Relaxed surfaces of Sc2O3 (Ia-3)

Miller indices refer to the conventional cell with roughly a = 9.8 Å. A slab's termination, or an adsorbate's site, needn't be the most stable one. Unless it was free, the lattice is the bulk crystal's, which may come from another functional.

A (111) slab with H2O added as an adsorbate (2 H, 73 O and 48 Sc atoms), relaxed in r2SCAN with the first 40 atoms held:
123
Lattice="13.9096 0 0 6.9548 12.0461 0 0 0 22.5906" pbc="T T F"
O 5.308 3.017 6.259
O 8.64 3.089 6.259
O 6.911 5.938 6.259
O 7.182 0.056 6.568
O 3.41 5.795 6.568
O 10.266 6.192 6.567
O 15.749 3.255 6.724
O 14.092 6.085 6.674
O 8.851 8.823 6.724
O 12.131 8.843 6.674
O 15.5 9.162 6.674
O 17.122 12.012 6.725
Sc 6.953 4.014 6.983
Sc 12.153 6.785 7.043
Sc 15.863 7.132 7.043
Sc 13.707 10.171 7.043
Sc 5.567 1.211 7.156
Sc 10.074 4.216 7.155
Sc 5.218 6.616 7.156
Sc 8.708 1.293 7.266
Sc 3.718 3.855 7.266
Sc 14.012 4.101 7.283
Sc 8.432 6.896 7.266
Sc 10.453 9.904 7.283
Sc 17.258 10.084 7.283
Sc 11.854 0.804 7.519
Sc 1.722 1.375 7.519
O 13.569 1.942 7.548
Sc 7.282 9.865 7.519
O 19.349 10.78 7.546
O 8.805 11.367 7.546
O 12.056 4.695 7.812
O 17.721 8.093 7.813
O 11.946 11.301 7.813
O 3.714 1.757 7.994
O 10.528 2.339 7.994
O 6.617 7.948 7.995
O 6.937 2.186 8.257
O 5.378 4.943 8.258
O 8.544 4.914 8.257
O 15.496 7.023 9.047
O 12.249 7.156 9.045
O 13.985 9.906 9.046
O 14.246 4.092 9.298
O 10.329 9.707 9.299
O 17.147 10.29 9.296
O 8.861 0.736 9.465
O 12.061 0.715 9.535
O 1.54 1.236 9.541
O 3.161 4 9.468
O 8.838 7.306 9.465
O 7.253 10.09 9.537
Sc 12.415 5.124 9.821
Sc 17.169 8.187 9.817
Sc 12.138 10.776 9.818
Sc 13.584 2.143 9.863
Sc 19.165 10.692 9.857
Sc 8.966 11.246 9.889
Sc 3.475 2.005 10.046
Sc 10.43 2.008 10.044
Sc 6.956 8.032 10.048
Sc 13.911 8.029 10.04
Sc 7.277 1.871 10.224
Sc 4.937 4.807 10.228
Sc 8.648 5.369 10.227
Sc 15.678 5.282 10.27
Sc 10.65 7.87 10.258
Sc 15.4 10.936 10.267
O 3.788 0.009 10.631
O 5.41 2.774 10.555
O 8.799 3.299 10.551
O 12.002 3.276 10.623
O 6.649 5.977 10.561
O 5.065 8.754 10.62
O 10.668 5.769 10.792
O 17.485 6.353 10.791
O 13.568 11.968 10.789
O 13.832 6.154 11.041
O 15.571 8.9 11.038
O 12.332 9.034 11.033
O 13.927 1.827 11.831
O 19.266 11.148 11.824
O 8.529 11.09 11.86
O 10.332 1.678 12.095
O 3.236 2.254 12.098
O 7.285 8.124 12.099
O 15.869 4.756 12.277
O 10.107 7.974 12.254
O 15.759 11.367 12.272
O 7.293 2.072 12.543
O 5.104 4.695 12.549
O 8.47 5.28 12.532
Sc 5.228 2.64 12.572
Sc 9.007 3.212 12.568
Sc 6.63 6.206 12.583
Sc 3.232 0.149 12.821
Sc 12.153 2.723 12.822
Sc 10.549 5.98 12.812
Sc 17.363 6.153 12.806
Sc 5.453 9.167 12.801
Sc 13.804 11.962 12.804
Sc 15.295 2.799 12.936
Sc 17.741 11.849 12.931
Sc 14.108 5.886 13.045
Sc 11.97 8.925 13.035
Sc 15.662 9.274 13.042
Sc 8.728 9.379 12.981
Sc 6.954 12.042 13.095
O 5.113 0.761 13.368
O 10.695 4.052 13.363
O 12.315 6.898 13.419
O 5.048 7.244 13.362
O 15.683 7.215 13.417
O 13.73 9.976 13.42
O 13.681 3.955 13.526
O 17.543 9.872 13.519
O 10.528 10.264 13.525
O 12.222 0.927 13.827
O 1.641 0.989 13.836
O 6.926 10.137 13.87
H 7.662 9.152 15.018
O 8.435 8.513 15.087
H 9.034 8.871 15.749

A (111) slab with H2O added as an adsorbate (2 H, 73 O and 48 Sc atoms), relaxed in r2SCAN with the first 40 atoms held:
123
Lattice="13.9096 0 0 6.9548 12.0461 0 0 0 22.5906" pbc="T T F"
O 5.308 3.017 6.259
O 8.64 3.089 6.259
O 6.911 5.938 6.259
O 7.182 0.056 6.568
O 3.41 5.795 6.568
O 10.266 6.192 6.567
O 15.749 3.255 6.724
O 14.092 6.085 6.674
O 8.851 8.823 6.724
O 12.131 8.843 6.674
O 15.5 9.162 6.674
O 17.122 12.012 6.725
Sc 6.953 4.014 6.983
Sc 12.153 6.785 7.043
Sc 15.863 7.132 7.043
Sc 13.707 10.171 7.043
Sc 5.567 1.211 7.156
Sc 10.074 4.216 7.155
Sc 5.218 6.616 7.156
Sc 8.708 1.293 7.266
Sc 3.718 3.855 7.266
Sc 14.012 4.101 7.283
Sc 8.432 6.896 7.266
Sc 10.453 9.904 7.283
Sc 17.258 10.084 7.283
Sc 11.854 0.804 7.519
Sc 1.722 1.375 7.519
O 13.569 1.942 7.548
Sc 7.282 9.865 7.519
O 19.349 10.78 7.546
O 8.805 11.367 7.546
O 12.056 4.695 7.812
O 17.721 8.093 7.813
O 11.946 11.301 7.813
O 3.714 1.757 7.994
O 10.528 2.339 7.994
O 6.617 7.948 7.995
O 6.937 2.186 8.257
O 5.378 4.943 8.258
O 8.544 4.914 8.257
O 15.504 7.018 9.045
O 12.279 7.15 9.033
O 14 9.916 9.037
O 14.242 4.089 9.301
O 10.331 9.718 9.291
O 17.153 10.29 9.295
O 8.828 7.31 9.445
O 8.867 0.734 9.464
O 12.064 0.711 9.539
O 3.162 3.994 9.477
O 7.244 10.093 9.538
O 1.537 1.219 9.553
Sc 13.588 2.152 9.85
Sc 12.383 5.135 9.848
Sc 17.161 8.18 9.809
Sc 19.167 10.695 9.842
Sc 12.143 10.779 9.817
Sc 8.96 11.217 9.939
Sc 10.43 2.01 10.042
Sc 6.973 8.032 10.044
Sc 13.917 8.034 10.033
Sc 3.47 1.998 10.053
Sc 7.28 1.875 10.22
Sc 4.943 4.812 10.231
Sc 8.665 5.368 10.237
Sc 10.665 7.857 10.196
Sc 15.671 5.278 10.266
Sc 15.403 10.939 10.261
O 8.809 3.284 10.53
O 5.408 2.773 10.559
O 12.006 3.272 10.638
O 6.634 6.009 10.572
O 18.961 8.756 10.628
O 10.73 12.038 10.666
O 10.644 5.79 10.809
O 17.481 6.352 10.794
O 13.574 11.974 10.788
O 13.831 6.158 11.038
O 15.582 8.903 11.036
O 12.376 9.053 11.008
O 13.941 1.835 11.832
O 19.311 11.131 11.832
O 8.511 11.018 11.928
O 10.348 1.69 12.106
O 3.235 2.25 12.108
O 10.153 8.074 12.099
O 7.253 8.177 12.109
O 15.863 4.755 12.276
O 15.781 11.371 12.267
O 8.422 5.23 12.444
O 7.297 2.073 12.543
Sc 5.228 2.638 12.574
Sc 9.01 3.231 12.554
O 5.108 4.7 12.563
Sc 6.648 6.224 12.599
Sc 5.399 9.12 12.72
Sc 3.231 0.111 12.84
Sc 12.13 2.775 12.828
Sc 17.347 6.137 12.8
Sc 13.818 11.976 12.799
Sc 15.305 2.821 12.943
Sc 17.764 11.86 12.917
Sc 13.94 0.067 13.002
Sc 14.069 5.908 13.041
Sc 10.389 6.116 12.971
Sc 11.996 8.935 13.012
Sc 15.666 9.279 13.034
Sc 8.831 9.198 13.099
O 5.114 0.747 13.363
O 10.673 4.113 13.364
O 12.29 6.929 13.407
O 15.67 7.22 13.409
O 5.025 7.253 13.356
O 13.752 9.985 13.411
O 13.678 3.967 13.529
O 17.567 9.878 13.518
O 10.537 10.238 13.576
O 12.251 0.926 13.814
O 1.631 0.993 13.834
O 6.933 10.115 14.026
O 9.115 7.369 14.307
H 6.729 10.145 14.964
H 9.061 7.269 15.259

A (111) slab with NH3 added as an adsorbate (3 H, 1 N, 72 O and 48 Sc atoms), relaxed in r2SCAN with the first 40 atoms held:
124
Lattice="13.9096 0 0 6.9548 12.0461 0 0 0 22.5906" pbc="T T F"
O 5.308 3.017 6.259
O 8.64 3.089 6.259
O 6.911 5.938 6.259
O 7.182 0.056 6.568
O 3.41 5.795 6.568
O 10.266 6.192 6.567
O 15.749 3.255 6.724
O 14.092 6.085 6.674
O 8.851 8.823 6.724
O 12.131 8.843 6.674
O 15.5 9.162 6.674
O 17.122 12.012 6.725
Sc 6.953 4.014 6.983
Sc 12.153 6.785 7.043
Sc 15.863 7.132 7.043
Sc 13.707 10.171 7.043
Sc 5.567 1.211 7.156
Sc 10.074 4.216 7.155
Sc 5.218 6.616 7.156
Sc 8.708 1.293 7.266
Sc 3.718 3.855 7.266
Sc 14.012 4.101 7.283
Sc 8.432 6.896 7.266
Sc 10.453 9.904 7.283
Sc 17.258 10.084 7.283
Sc 11.854 0.804 7.519
Sc 1.722 1.375 7.519
O 13.569 1.942 7.548
Sc 7.282 9.865 7.519
O 19.349 10.78 7.546
O 8.805 11.367 7.546
O 12.056 4.695 7.812
O 17.721 8.093 7.813
O 11.946 11.301 7.813
O 3.714 1.757 7.994
O 10.528 2.339 7.994
O 6.617 7.948 7.995
O 6.937 2.186 8.257
O 5.378 4.943 8.258
O 8.544 4.914 8.257
O 15.487 7.053 9.047
O 12.229 7.172 9.039
O 13.992 9.911 9.052
O 14.234 4.1 9.295
O 10.328 9.711 9.298
O 17.143 10.272 9.31
O 3.16 3.995 9.449
O 8.866 0.732 9.468
O 12.071 0.718 9.549
O 1.543 1.234 9.539
O 8.836 7.311 9.464
O 7.255 10.09 9.538
Sc 12.4 5.124 9.809
Sc 17.188 8.145 9.849
Sc 12.132 10.786 9.82
Sc 13.612 2.154 9.932
Sc 19.164 10.695 9.871
Sc 8.97 11.258 9.862
Sc 3.464 2.015 10.045
Sc 10.446 2.007 10.047
Sc 6.952 8.034 10.042
Sc 13.889 8.031 10.034
Sc 7.279 1.876 10.222
Sc 4.933 4.811 10.215
Sc 15.68 5.3 10.231
Sc 8.644 5.368 10.219
Sc 15.404 10.937 10.243
Sc 10.637 7.876 10.266
O 6.657 5.981 10.543
O 3.79 0.015 10.625
O 5.41 2.754 10.551
O 8.804 3.298 10.557
O 12.001 3.285 10.639
O 5.071 8.754 10.636
O 10.655 5.776 10.789
O 17.498 6.305 10.815
O 13.575 11.97 10.789
O 13.769 6.187 11.024
O 12.318 9.047 11.045
O 15.568 8.859 11.091
O 8.523 11.128 11.832
O 19.262 11.143 11.841
O 13.959 1.883 11.892
O 10.344 1.672 12.103
O 3.239 2.277 12.094
O 7.27 8.115 12.11
O 15.732 4.837 12.168
O 10.082 7.981 12.271
O 15.77 11.36 12.269
O 7.301 2.058 12.549
O 5.174 4.66 12.499
O 8.462 5.283 12.548
Sc 5.227 2.616 12.568
Sc 9.02 3.208 12.571
Sc 6.622 6.21 12.56
Sc 3.222 0.162 12.821
Sc 12.192 2.723 12.829
Sc 10.524 5.982 12.802
Sc 5.455 9.145 12.837
Sc 13.795 11.978 12.8
Sc 8.669 9.456 12.939
Sc 3.525 5.823 12.966
Sc 14.009 5.822 13.004
Sc 11.934 8.937 13.041
Sc 15.669 9.404 13.011
Sc 17.771 11.866 12.95
Sc 0.027 0.045 13.102
Sc 15.458 2.92 13.149
O 10.704 4.059 13.349
O 5.11 0.747 13.364
O 12.29 6.908 13.428
O 4.998 7.187 13.358
O 13.731 9.992 13.429
O 10.486 10.267 13.527
O 13.666 3.986 13.593
O 17.54 9.888 13.571
O 15.643 7.204 13.692
O 12.236 0.936 13.848
O 6.977 10.129 13.824
O 1.677 0.985 13.857
N 2.933 4.271 14.529
H 15.786 7.242 14.646
H 3.669 3.849 15.094
H 16.183 4.585 15.243

A (111) slab with NH3 added as an adsorbate (3 H, 1 N, 72 O and 48 Sc atoms), relaxed in r2SCAN with the first 40 atoms held:
124
Lattice="13.9096 0 0 6.9548 12.0461 0 0 0 22.5906" pbc="T T F"
O 5.308 3.017 6.259
O 8.64 3.089 6.259
O 6.911 5.938 6.259
O 7.182 0.056 6.568
O 3.41 5.795 6.568
O 10.266 6.192 6.567
O 15.749 3.255 6.724
O 14.092 6.085 6.674
O 8.851 8.823 6.724
O 12.131 8.843 6.674
O 15.5 9.162 6.674
O 17.122 12.012 6.725
Sc 6.953 4.014 6.983
Sc 12.153 6.785 7.043
Sc 15.863 7.132 7.043
Sc 13.707 10.171 7.043
Sc 5.567 1.211 7.156
Sc 10.074 4.216 7.155
Sc 5.218 6.616 7.156
Sc 8.708 1.293 7.266
Sc 3.718 3.855 7.266
Sc 14.012 4.101 7.283
Sc 8.432 6.896 7.266
Sc 10.453 9.904 7.283
Sc 17.258 10.084 7.283
Sc 11.854 0.804 7.519
Sc 1.722 1.375 7.519
O 13.569 1.942 7.548
Sc 7.282 9.865 7.519
O 19.349 10.78 7.546
O 8.805 11.367 7.546
O 12.056 4.695 7.812
O 17.721 8.093 7.813
O 11.946 11.301 7.813
O 3.714 1.757 7.994
O 10.528 2.339 7.994
O 6.617 7.948 7.995
O 6.937 2.186 8.257
O 5.378 4.943 8.258
O 8.544 4.914 8.257
O 15.494 7.023 9.046
O 12.242 7.158 9.048
O 13.981 9.903 9.046
O 14.245 4.096 9.297
O 10.329 9.705 9.298
O 17.149 10.289 9.299
O 8.861 0.736 9.464
O 12.064 0.718 9.538
O 1.542 1.24 9.535
O 3.161 4 9.467
O 8.837 7.307 9.468
O 7.252 10.093 9.541
Sc 12.413 5.126 9.818
Sc 17.171 8.189 9.817
Sc 12.138 10.775 9.82
Sc 13.585 2.147 9.857
Sc 19.161 10.702 9.898
Sc 8.971 11.253 9.863
Sc 3.476 2.005 10.045
Sc 10.433 2 10.049
Sc 6.95 8.035 10.046
Sc 13.906 8.028 10.04
Sc 7.279 1.869 10.222
Sc 4.934 4.805 10.226
Sc 8.646 5.369 10.224
Sc 15.678 5.284 10.269
Sc 10.643 7.871 10.272
Sc 15.403 10.931 10.261
O 3.791 0.011 10.624
O 5.413 2.772 10.553
O 8.801 3.298 10.554
O 11.998 3.279 10.621
O 6.649 5.973 10.553
O 5.065 8.755 10.63
O 10.666 5.769 10.793
O 17.488 6.354 10.79
O 13.57 11.968 10.788
O 13.829 6.154 11.04
O 15.567 8.892 11.034
O 12.322 9.034 11.044
O 13.934 1.836 11.82
O 8.529 11.113 11.83
O 19.24 11.151 11.864
O 10.336 1.675 12.104
O 3.242 2.256 12.097
O 7.287 8.115 12.097
O 15.872 4.758 12.274
O 10.093 7.967 12.28
O 15.758 11.35 12.257
O 5.102 4.691 12.544
O 8.467 5.28 12.547
O 7.296 2.069 12.55
Sc 5.231 2.637 12.569
Sc 9.009 3.209 12.57
Sc 6.623 6.2 12.57
Sc 3.233 0.157 12.824
Sc 12.162 2.728 12.81
Sc 10.557 5.975 12.808
Sc 17.365 6.156 12.805
Sc 5.461 9.175 12.822
Sc 13.81 11.957 12.801
Sc 15.298 2.801 12.932
Sc 8.682 9.445 12.937
Sc 14.109 5.887 13.044
Sc 11.95 8.928 13.047
Sc 15.657 9.264 13.034
Sc 17.669 11.866 13.023
Sc 13.896 0.002 13.09
O 5.116 0.756 13.369
O 10.693 4.047 13.379
O 12.314 6.899 13.422
O 5.055 7.234 13.371
O 15.682 7.21 13.422
O 13.724 9.976 13.427
O 13.684 3.96 13.526
O 17.534 9.836 13.535
O 10.493 10.263 13.531
O 1.645 0.995 13.827
O 12.268 0.968 13.843
O 6.988 10.127 13.838
N 9.982 0.232 15.273
H 10.831 0.764 15.468
H 9.197 0.706 15.701
H 17.032 11.376 15.729

A (100) slab (72 O and 48 Sc atoms), relaxed in r2SCAN+rVV10:
120
Lattice="9.814 0 0 0 9.814 0 0 0 31.9554" pbc="T T F"
O 8.854 1.213 7.62
Sc 2.038 5.065 8.758
Sc 7.948 9.744 8.758
Sc 9.694 2.239 9.027
Sc 4.962 7.401 9.235
O 3.726 5.68 9.411
O 6.186 8.982 9.414
O 1.251 0.95 9.77
O 1.435 3.607 9.795
O 8.526 3.839 9.765
O 1.042 6.274 9.758
O 8.879 8.421 9.832
O 4.307 1.797 10.023
O 8.424 1.199 10.261
O 6.126 6.312 10.311
O 3.707 8.389 10.274
Sc 4.944 0.174 10.928
Sc 2.565 2.067 10.898
Sc 9.734 4.924 10.994
Sc 4.824 4.951 11.127
Sc 2.408 7.082 11.114
Sc 7.431 7.708 11.102
Sc 0.116 9.768 11.086
Sc 7.522 2.779 11.174
O 3.436 3.669 12.022
O 8.43 6.168 11.991
O 6.362 1.302 12.059
O 1.445 8.509 12.069
O 6.186 3.967 12.277
O 3.944 6.286 12.314
O 5.889 8.456 12.321
O 3.636 0.924 12.438
O 0.95 1.378 12.411
O 8.925 3.535 12.392
O 1.264 5.828 12.434
O 8.571 8.829 12.523
Sc 4.883 2.426 13.126
Sc 0.016 7.349 13.214
Sc 2.13 0.041 13.538
Sc 2.765 4.901 13.536
Sc 7.709 4.914 13.53
Sc 7.023 9.801 13.512
Sc 4.918 7.405 13.828
Sc 0.035 2.426 13.898
O 6.18 5.823 14.548
O 8.535 0.945 14.592
O 1.287 3.971 14.616
O 3.634 8.881 14.589
O 5.829 1.395 14.684
O 3.979 3.513 14.687
O 8.861 6.279 14.68
O 0.951 8.421 14.707
O 8.405 3.63 15.039
O 3.527 6.202 15.016
O 6.281 8.512 15.03
O 1.411 1.292 15.084
Sc 0 0 15.978
Sc 4.907 0 15.978
Sc 7.342 2.102 15.971
Sc 2.478 2.811 15.99
Sc 0 4.907 15.978
Sc 4.907 4.907 15.978
Sc 7.336 7.003 15.965
Sc 2.472 7.712 15.985
O 3.533 1.302 16.925
O 6.287 3.612 16.939
O 1.408 6.184 16.916
O 8.403 8.522 16.871
O 8.863 1.393 17.248
O 0.953 3.535 17.276
O 8.527 5.843 17.34
O 5.835 6.301 17.269
O 3.985 8.419 17.272
O 6.18 0.933 17.367
O 3.634 3.991 17.407
O 1.279 8.869 17.363
Sc 4.896 2.409 18.128
Sc 9.779 7.388 18.058
Sc 2.791 0.013 18.443
Sc 2.105 4.9 18.426
Sc 7.049 4.913 18.419
Sc 7.684 9.773 18.417
Sc 9.798 2.465 18.741
Sc 4.931 7.388 18.829
O 1.243 0.985 19.432
O 8.55 3.986 19.521
O 8.864 8.436 19.544
O 6.178 8.89 19.517
O 3.925 1.358 19.634
O 5.87 3.528 19.642
O 0.889 6.279 19.563
O 3.628 5.847 19.678
O 8.369 1.305 19.886
O 6.378 6.145 19.934
O 3.451 8.512 19.896
O 1.384 3.646 19.965
Sc 7.406 2.732 20.842
Sc 4.99 4.863 20.829
Sc 2.292 7.035 20.781
Sc 9.698 0.046 20.87
Sc 2.383 2.106 20.854
Sc 0.08 4.89 20.962
Sc 4.87 9.64 21.028
Sc 7.249 7.747 21.058
O 3.688 3.502 21.644
O 6.107 1.425 21.682
O 1.39 8.615 21.694
O 5.507 8.017 21.933
O 0.935 1.393 22.123
O 8.772 3.54 22.198
O 1.288 5.975 22.191
O 8.379 6.207 22.16
O 8.563 8.864 22.186
O 3.628 0.832 22.541
O 6.088 4.133 22.545
Sc 4.852 2.413 22.72
Sc 0.12 7.575 22.928
Sc 1.866 0.07 23.198
Sc 7.776 4.749 23.197
O 0.96 8.601 24.335

A (100) slab with Sc2O beyond the crystal's formula (118 O and 80 Sc atoms, net moment 4 μB), relaxed in r2SCAN+rVV10:
198
Lattice="13.8791 0 0 0 13.8791 0 0 0 27.0484" pbc="T T F"
O 3.242 8.956 7.599
O 1.151 0.178 7.663
O 12.36 10.339 7.739
O 8.527 10.379 7.726
O 13.815 5.059 7.785
O 10.169 5.741 7.792
O 5.53 6.947 7.823
O 6.84 0.36 7.909
O 3.775 12.771 7.937
O 6.04 3.395 8.025
O 11.04 13.687 8.004
Sc 5.171 5.141 8.396
Sc 11.966 5.139 8.377
Sc 12.271 12.15 8.419
Sc 4.946 8.665 8.52
Sc 5.525 12.481 8.48
Sc 1.649 5.024 8.643
Sc 1.938 12.547 8.581
Sc 11.664 1.547 8.726
Sc 5.494 1.671 8.677
Sc 8.52 5.405 8.699
Sc 12.288 8.705 8.729
Sc 9.178 11.886 8.729
Sc 8.393 1.379 8.896
Sc 1.632 1.563 8.9
Sc 1.998 8.772 8.984
Sc 8.595 8.945 9.046
O 13.497 1.462 9.645
O 3.694 1.92 9.633
O 1.583 6.784 9.633
O 11.9 3.613 9.682
O 8.803 3.732 9.658
O 12.206 6.721 9.669
O 10.621 8.917 9.725
O 2.029 10.724 9.687
O 5.274 10.785 9.652
O 13.731 12.242 9.722
O 3.679 5.133 9.756
O 6.632 5.357 9.845
O 6.725 8.591 9.765
O 8.45 13.389 9.841
O 10.845 11.878 9.884
O 1.483 3.47 9.957
O 8.799 6.948 10.029
O 13.846 8.902 9.957
O 5.329 13.635 10.034
O 10.22 1.492 10.125
O 6.963 1.837 10.229
O 3.635 8.52 10.185
O 1.939 13.872 10.203
O 8.572 10.531 10.317
Sc 13.547 3.189 10.936
Sc 10.302 3.412 11.025
Sc 3.404 3.479 10.987
Sc 7.149 3.745 11.035
Sc 13.871 6.97 10.982
Sc 10.617 7.175 11.019
Sc 3.589 10.478 11.007
Sc 0.341 10.668 11.015
Sc 3.733 0.296 11.129
Sc 3.217 6.692 11.072
Sc 6.926 6.981 11.064
Sc 6.694 10.188 11.12
Sc 10.143 13.565 11.145
Sc 0.029 13.846 11.057
Sc 10.425 10.361 11.234
Sc 6.934 0.01 11.267
O 11.998 0.044 11.939
O 0.046 5.042 11.873
O 10.292 5.36 11.93
O 5.325 3.418 11.977
O 12.367 10.269 12.016
O 3.444 12.311 12.018
O 5.029 7.026 12.052
O 7.03 11.995 12.127
O 0.303 1.671 12.271
O 3.142 1.884 12.342
O 1.601 7.264 12.32
O 1.894 10.073 12.322
O 8.637 0.305 12.448
O 8.706 3.165 12.363
O 11.941 3.22 12.376
O 3.187 5.039 12.432
O 12.31 7.179 12.376
O 7.278 8.594 12.442
O 10.094 8.69 12.422
O 0.271 12.267 12.425
O 7.163 5.395 12.475
O 5.068 10.169 12.462
O 10.194 11.959 12.55
O 5.356 0.26 12.615
Sc 12.137 5.207 13.084
Sc 5.177 5.211 13.179
Sc 5.22 12.133 13.242
Sc 12.197 12.098 13.164
Sc 12.376 1.503 13.424
Sc 8.881 5.004 13.499
Sc 1.452 5.456 13.477
Sc 11.938 8.875 13.55
Sc 2.026 11.836 13.498
Sc 4.913 2.043 13.551
Sc 5.488 8.423 13.572
Sc 8.443 12.376 13.625
Sc 1.72 1.746 13.807
Sc 8.621 1.781 13.884
Sc 1.763 8.668 13.869
Sc 8.681 8.672 13.965
O 1.584 13.619 14.433
O 10.624 1.92 14.499
O 6.669 1.612 14.623
O 1.871 3.71 14.587
O 10.724 5.189 14.626
O 13.541 5.285 14.606
O 13.656 8.484 14.573
O 3.752 8.84 14.617
O 12.182 13.574 14.601
O 5.046 3.806 14.727
O 5.339 6.615 14.728
O 8.509 6.7 14.672
O 8.878 10.659 14.673
O 12.112 10.714 14.685
O 3.797 11.995 14.706
O 6.636 12.208 14.777
O 13.788 1.884 14.921
O 3.496 1.568 15.03
O 8.451 3.61 15.033
O 1.911 6.853 14.997
O 10.527 8.519 15.118
O 1.615 10.461 15.072
O 8.821 13.835 15.11
O 6.893 8.837 15.176
Sc 10.393 3.518 15.814
Sc 0.005 13.869 15.782
Sc 10.675 0.314 15.903
Sc 0.245 3.691 15.929
Sc 3.206 13.583 15.919
Sc 6.91 0.033 15.992
Sc 6.599 3.211 16.033
Sc 3.35 3.401 16.041
Sc 10.201 6.704 16.029
Sc 0.013 6.898 15.985
Sc 3.723 7.187 15.976
Sc 13.67 10.134 16.014
Sc 10.517 10.467 16.024
Sc 6.947 6.909 16.067
Sc 3.536 10.4 16.062
Sc 7.271 10.69 16.112
O 12.246 3.348 16.732
O 5 0.007 16.846
O 13.856 12.042 16.819
O 3.304 5.359 16.863
O 10.598 12.387 16.924
O 1.61 0.244 17.014
O 12.02 6.931 17.019
O 6.973 4.977 17.091
O 5.456 10.409 17.091
O 12.369 0.49 17.207
O 9.973 2.001 17.165
O 0.308 8.522 17.203
O 7.087 1.637 17.327
O 10.198 4.962 17.324
O 0.214 5.288 17.283
O 3.261 8.746 17.292
O 1.666 3.094 17.396
O 4.911 3.156 17.362
O 5.357 7.095 17.416
O 8.612 7.158 17.379
O 12.015 10.147 17.39
O 8.919 10.266 17.367
O 3.245 11.959 17.416
O 7.322 12.417 17.404
Sc 12.223 4.934 18.003
Sc 4.942 5.107 18.065
Sc 5.307 12.316 18.149
Sc 12.425 12.5 18.153
Sc 11.641 1.993 18.319
Sc 8.531 5.174 18.32
Sc 12.299 8.474 18.349
Sc 9.154 12.332 18.323
Sc 5.29 8.855 18.405
Sc 1.445 12.208 18.371
Sc 5.002 1.332 18.468
Sc 1.994 5.214 18.529
Sc 1.415 1.398 18.568
Sc 8.548 1.729 18.63
Sc 1.768 8.738 18.652
Sc 8.853 8.74 18.672
O 9.779 0.192 19.044
O 0.9 10.485 19.024
O 3.164 1.108 19.111
O 0.099 13.519 19.139
O 1.41 6.932 19.225
O 8.458 3.54 19.309
O 12.292 3.5 19.323
O 10.65 8.138 19.256
O 7.004 8.82 19.264
O 3.697 4.923 19.449
O 5.789 13.701 19.386

A (100) slab with Sc2O2 beyond the crystal's formula (50 O and 34 Sc atoms, net moment 2 μB), relaxed in r2SCAN+rVV10:
84
Lattice="9.814 0 0 0 9.814 0 0 0 27.0484" pbc="T T F"
O 8.865 1.181 7.63
Sc 2.066 5.085 8.753
Sc 7.871 9.781 8.773
Sc 2.72 9.725 8.871
Sc 9.619 2.296 9.015
Sc 4.964 7.283 9.168
O 6.109 8.957 9.445
O 3.646 5.727 9.592
O 1.199 0.742 9.68
O 3.8 1.211 9.66
O 1.518 3.465 9.659
O 8.622 3.883 9.704
O 1.015 6.218 9.804
O 8.817 8.447 9.839
O 5.705 3.316 10.006
O 3.532 8.398 10.094
O 8.399 1.233 10.257
O 6.153 6.301 10.27
Sc 4.984 0.112 11.005
Sc 2.471 2.096 11.005
Sc 7.281 2.865 11.002
Sc 4.949 4.749 11.002
Sc 9.678 4.922 11.019
Sc 7.396 7.668 11.088
Sc 2.407 6.954 11.166
Sc 9.781 9.728 11.171
O 6.304 1.28 12.02
O 3.403 3.6 12.018
O 8.413 6.179 12.024
O 1.41 8.493 12.034
O 0.964 1.407 12.321
O 5.832 8.47 12.274
O 3.637 0.926 12.362
O 8.918 3.558 12.379
O 3.914 6.279 12.355
O 6.173 3.955 12.548
O 1.244 5.804 12.489
O 8.533 8.798 12.537
Sc 4.899 2.435 13.192
Sc 0.01 7.326 13.273
Sc 2.136 0.024 13.52
Sc 7.011 0.03 13.511
Sc 2.771 4.883 13.529
Sc 7.71 4.877 13.537
Sc 4.897 7.395 13.775
Sc 0.008 2.472 13.857
O 8.548 0.952 14.5
O 6.188 5.923 14.511
O 3.663 8.917 14.559
O 5.803 1.349 14.67
O 3.943 3.5 14.727
O 1.27 3.981 14.687
O 0.993 8.442 14.694
O 8.889 6.251 14.774
O 1.504 1.307 15.03
O 8.417 3.627 15.028
O 3.497 6.228 15.015
O 6.308 8.542 15.024
Sc 4.94 4.993 15.878
Sc 2.5 7.767 15.883
Sc 9.772 0.158 16.047
Sc 7.44 2.042 16.046
Sc 2.436 2.811 16.044
Sc 9.737 4.795 16.044
Sc 7.325 7.053 15.96
Sc 5.043 9.799 16.029
O 6.322 3.674 16.792
O 8.568 8.419 16.779
O 9.016 1.591 17.043
O 1.375 6.323 16.954
O 5.904 6.274 17.209
O 3.892 8.503 17.244
O 6.099 1.024 17.345
O 3.389 1.442 17.389
O 1.107 3.696 17.388
O 3.708 4.165 17.368
O 1.261 8.994 17.457
O 8.612 5.764 17.603
Sc 9.757 7.438 17.881
Sc 5.102 2.611 18.033
Sc 2.187 4.996 18.178
Sc 6.85 4.94 18.276
Sc 2.841 9.636 18.296
O 5.856 3.726 19.419
